Relaxed point defects in GeSe2 (Fdd2)

Each is one defect in a periodic cell, named by the atoms that it adds and removes. Nearby atoms may have rearranged, and its site needn't be the most stable one. Unless it was free, the lattice is the bulk crystal's, which may come from another functional.

As in place of one Ge atom (AsGe17Se36, charge -1), loosely relaxed in r2SCAN+rVV10:
54
Lattice="12.3823 0 0 6.1911 0 -10.7439 6.1911 11.8356 0" pbc="T T T"
Ge 20.025 3.128 -10.635
Ge 10.935 8.708 -10.637
Se 19.626 5.402 -10.081
Se 11.34 6.439 -10.066
Se 13.094 3.005 -9.497
Se 17.866 8.824 -9.493
Se 6.857 1.588 -9.038
Ge 10.816 2.643 -8.995
Ge 20.144 9.186 -8.996
Se 11.718 10.249 -9.041
Ge 9.289 5.916 -8.946
Se 10.345 0.479 -8.171
Se 20.605 11.356 -8.183
Se 16.2 2.773 -7.737
Se 14.754 9.056 -7.74
Se 9.929 4.193 -7.423
Se 8.643 7.635 -7.421
Ge 13.929 3.257 -7.297
Ge 17.024 8.569 -7.296
Ge 12.383 0.003 -7.056
Se 13.488 5.487 -6.639
Se 17.47 6.341 -6.628
Se 6.904 3.122 -5.909
Se 11.663 8.717 -5.911
Se 12.98 1.826 -5.639
Se 17.974 10.011 -5.648
Ge 4.623 2.612 -5.516
Ge 13.946 9.22 -5.519
Ge 15.473 5.924 -5.412
Se 4.182 0.386 -4.834
Se 14.385 11.448 -4.846
Se 15.972 4.101 -3.958
Se 9.984 2.805 -3.918
Se 14.972 7.739 -3.948
Se 8.592 9.026 -3.923
Ge 7.693 3.304 -3.678
Ge 10.883 8.534 -3.677
Ge 6.192 0.001 -3.623
Se 7.264 5.511 -2.951
Se 11.312 6.331 -2.935
Se 6.576 1.845 -2.18
Se 12.007 9.991 -2.18
Se 12.926 2.556 -2.012
Se 18.025 9.287 -2.016
Ge 9.283 5.92 -1.76
Ge 10.542 2.492 -1.61
Ge 8.026 9.341 -1.618
Se 9.794 0.651 -0.502
Se 8.773 11.184 -0.516
Se 3.756 2.893 -0.428
Se 14.822 8.927 -0.428
Se 9.918 4.29 -0.194
Se 8.644 7.547 -0.193
As 12.381 0.003 -0.09

As in place of one Ge atom (AsGe17Se36, atomic moments summing to 0.7 μB), relaxed in r2SCAN+rVV10:
54
Lattice="12.3823 0 0 6.1911 0 -10.7439 6.1911 11.8356 0" pbc="T T T"
Ge 20.071 3.2 -10.725
Ge 10.891 8.637 -10.73
Se 19.632 5.435 -10.092
Se 11.322 6.406 -10.08
Se 13.093 3.08 -9.448
Se 17.864 8.756 -9.446
Se 6.812 1.644 -9.148
Se 11.767 10.19 -9.149
Ge 10.818 2.631 -9.008
Ge 20.138 9.203 -9.005
Ge 9.285 5.909 -8.937
Se 10.362 0.445 -8.238
Se 20.593 11.388 -8.232
Se 16.183 2.805 -7.656
Se 14.773 9.025 -7.65
Se 9.875 4.151 -7.441
Se 8.693 7.67 -7.447
Ge 13.909 3.288 -7.233
Ge 17.048 8.546 -7.231
Ge 12.381 0.002 -7.072
Se 13.467 5.496 -6.518
Se 17.489 6.341 -6.508
Se 6.883 3.074 -5.861
Se 11.684 8.764 -5.863
Se 12.962 1.802 -5.63
Se 17.989 10.038 -5.63
Ge 4.6 2.632 -5.434
Ge 13.965 9.209 -5.431
Ge 15.476 5.914 -5.319
Se 4.163 0.444 -4.659
Se 14.416 11.398 -4.661
Se 9.995 2.878 -4.016
Se 8.58 8.954 -4.02
Se 16.008 4.118 -3.853
Se 14.939 7.713 -3.859
Ge 7.702 3.294 -3.65
Ge 10.872 8.544 -3.649
Ge 12.384 11.831 -3.513
Se 7.256 5.491 -2.91
Se 11.319 6.35 -2.903
Se 17.943 9.074 -2.153
Se 6.766 1.787 -2.053
Se 13.009 2.763 -2.144
Se 11.811 10.043 -2.047
Ge 10.665 2.597 -1.758
Ge 7.904 9.236 -1.763
Ge 9.285 5.92 -1.744
Se 9.981 0.579 -0.814
Se 8.588 11.255 -0.823
Se 3.789 2.842 -0.466
Se 14.788 8.984 -0.463
Se 9.892 4.222 -0.22
Se 8.676 7.616 -0.218
As 12.381 0.002 -0.07

As in place of one Ge atom (AsGe17Se36, charge +1), loosely relaxed in r2SCAN+rVV10:
54
Lattice="12.3823 0 0 6.1911 0 -10.7439 6.1911 11.8356 0" pbc="T T T"
Ge 18.563 0.078 -10.715
Ge 11.047 8.558 -10.559
Se 11.696 6.517 -9.591
Se 13.167 3.26 -9.517
Se 6.728 1.956 -9.348
Ge 10.926 2.559 -9.255
Se 17.896 8.703 -9.272
Se 11.738 10.275 -9.093
Ge 9.514 5.949 -8.878
Se 10.705 0.264 -8.782
Ge 20.145 9.025 -8.652
Se 20.748 11.199 -7.982
Se 9.604 3.87 -7.756
Se 16.151 2.813 -7.553
Se 14.7 8.996 -7.618
Ge 13.868 3.323 -7.246
Se 8.613 7.362 -7.19
Ge 16.958 8.575 -7.095
Ge 18.589 11.789 -7.135
Se 13.427 5.472 -6.374
Se 17.452 6.398 -6.341
Se 11.587 8.763 -5.859
Se 12.728 1.86 -5.767
Se 6.827 3.093 -5.706
Se 17.83 10.177 -5.561
Ge 13.86 9.229 -5.414
Ge 4.538 2.663 -5.311
Ge 15.43 5.955 -5.199
Se 14.287 11.438 -4.71
Se 4.064 0.492 -4.511
Se 9.908 2.927 -4.001
Se 8.499 9.03 -4.02
Se 14.819 7.769 -3.79
Se 16.032 4.197 -3.726
Ge 10.784 8.554 -3.642
Ge 7.626 3.271 -3.483
Ge 12.315 11.819 -3.443
Se 11.188 6.322 -3.003
Se 7.163 5.408 -2.596
Se 13.126 3.042 -2.35
Se 17.846 8.732 -2.084
Se 11.784 9.988 -2.023
Se 6.788 1.681 -1.911
Ge 10.819 2.689 -1.827
Ge 7.773 9.195 -1.779
Ge 9.286 5.894 -1.644
Se 10.428 0.428 -1.273
Se 8.242 11.377 -1.003
Se 3.826 2.636 -0.716
As 14.004 3.429 -0.176
Se 10.055 4.194 -0.155
Se 8.803 7.731 -0.21
Se 14.812 8.622 -0.153
Se 14.225 6.03 -0.043
